Relaxed structures: BaAl2S2Se2

In BaAl2S2Se2, a fraction x of the Ba atoms was replaced by Sr. Every composition used one cell of 14 atoms with 2 of these sites, and the atoms and the lattice relaxed.

BaAl2S2Se2 (Cccm), relaxed in LDA (GPAW):
{"group": "Cccm", "cell": {"a": 6.021, "b": 11.009, "c": 10.867}, "sites": [["Al", "8l", 0.0072, 0.2598, 0.5], ["Ba", "4a", 0, 0, 0.25], ["S", "8l", 0.2333, 0.094, 0.5], ["Se", "8k", 0.25, 0.25, 0.1669]]}

BaAl2S2Se2 (Cccm), relaxed in HSE12s (our DFT code):
{"group": "Cccm", "cell": {"a": 6.078, "b": 11.296, "c": 11.224}, "sites": [["Al", "8l", 0.0076, 0.2594, 0.5], ["Ba", "4a", 0, 0, 0.25], ["S", "8l", 0.233, 0.099, 0.5], ["Se", "8k", 0.25, 0.25, 0.1609]]}

BaAl2S2Se2 (Cccm), relaxed in PBEsol+D3(BJ) (SIESTA):
{"group": "Cccm", "cell": {"a": 6.052, "b": 10.923, "c": 10.854}, "sites": [["Al", "8l", 0.0079, 0.2601, 0.5], ["Ba", "4a", 0, 0, 0.25], ["S", "8l", 0.234, 0.0907, 0.5], ["Se", "8k", 0.25, 0.25, 0.1688]]}

BaSrAl4S4Se4 (C222), relaxed in LDA (GPAW):
{"group": "C222", "cell": {"a": 6.025, "b": 10.712, "c": 10.724}, "sites": [["Al", "8l", 0.0074, 0.2613, 0.2569], ["Ba", "2a", 0, 0, 0], ["S", "8l", 0.2309, 0.0897, 0.2571], ["Se", "4k", 0.25, 0.25, 0.5748], ["Se", "4k", 0.25, 0.25, 0.9124], ["Sr", "2d", 0, 0, 0.5]]}

BaSrAl4S4Se4 (C222), relaxed in HSE12s (our DFT code):
{"group": "C222", "cell": {"a": 6.081, "b": 11.011, "c": 11.066}, "sites": [["Al", "8l", 0.0078, 0.2606, 0.2568], ["Ba", "2a", 0, 0, 0], ["S", "8l", 0.2311, 0.0952, 0.2569], ["Se", "4k", 0.25, 0.25, 0.5808], ["Se", "4k", 0.25, 0.25, 0.9067], ["Sr", "2d", 0, 0, 0.5]]}

BaSrAl4S4Se4 (C222), relaxed in PBEsol+D3(BJ) (SIESTA):
{"group": "C222", "cell": {"a": 6.058, "b": 10.635, "c": 10.708}, "sites": [["Al", "8l", 0.0081, 0.2617, 0.2569], ["Ba", "2a", 0, 0, 0], ["S", "8l", 0.2315, 0.0866, 0.2566], ["Se", "4k", 0.25, 0.25, 0.5728], ["Se", "4k", 0.25, 0.25, 0.9143], ["Sr", "2d", 0, 0, 0.5]]}

SrAl2S2Se2 (Cccm), relaxed in HSE06 (our DFT code):
{"group": "Cccm", "cell": {"a": 6.092, "b": 10.779, "c": 10.858}, "sites": [["Al", "8l", 0.0076, 0.2617, 0.5], ["S", "8l", 0.2296, 0.0915, 0.5], ["Se", "8k", 0.25, 0.25, 0.1665], ["Sr", "4a", 0, 0, 0.25]]}

SrAl2S2Se2 (Cccm), relaxed in LDA (GPAW):
{"group": "Cccm", "cell": {"a": 6.029, "b": 10.452, "c": 10.509}, "sites": [["Al", "8l", 0.0073, 0.2629, 0.5], ["S", "8l", 0.2288, 0.086, 0.5], ["Se", "8k", 0.25, 0.25, 0.1722], ["Sr", "4a", 0, 0, 0.25]]}

SrAl2S2Se2 (Cccm), relaxed in HSE12s (our DFT code):
{"group": "Cccm", "cell": {"a": 6.084, "b": 10.759, "c": 10.845}, "sites": [["Al", "8l", 0.0077, 0.2619, 0.5], ["S", "8l", 0.2294, 0.0918, 0.5], ["Se", "8k", 0.25, 0.25, 0.1662], ["Sr", "4a", 0, 0, 0.25]]}

SrAl2S2Se2 (Cccm), relaxed in PBEsol+D3(BJ) (SIESTA):
{"group": "Cccm", "cell": {"a": 6.064, "b": 10.373, "c": 10.499}, "sites": [["Al", "8l", 0.0079, 0.2635, 0.5], ["S", "8l", 0.2292, 0.0828, 0.5], ["Se", "8k", 0.25, 0.25, 0.1741], ["Sr", "4a", 0, 0, 0.25]]}
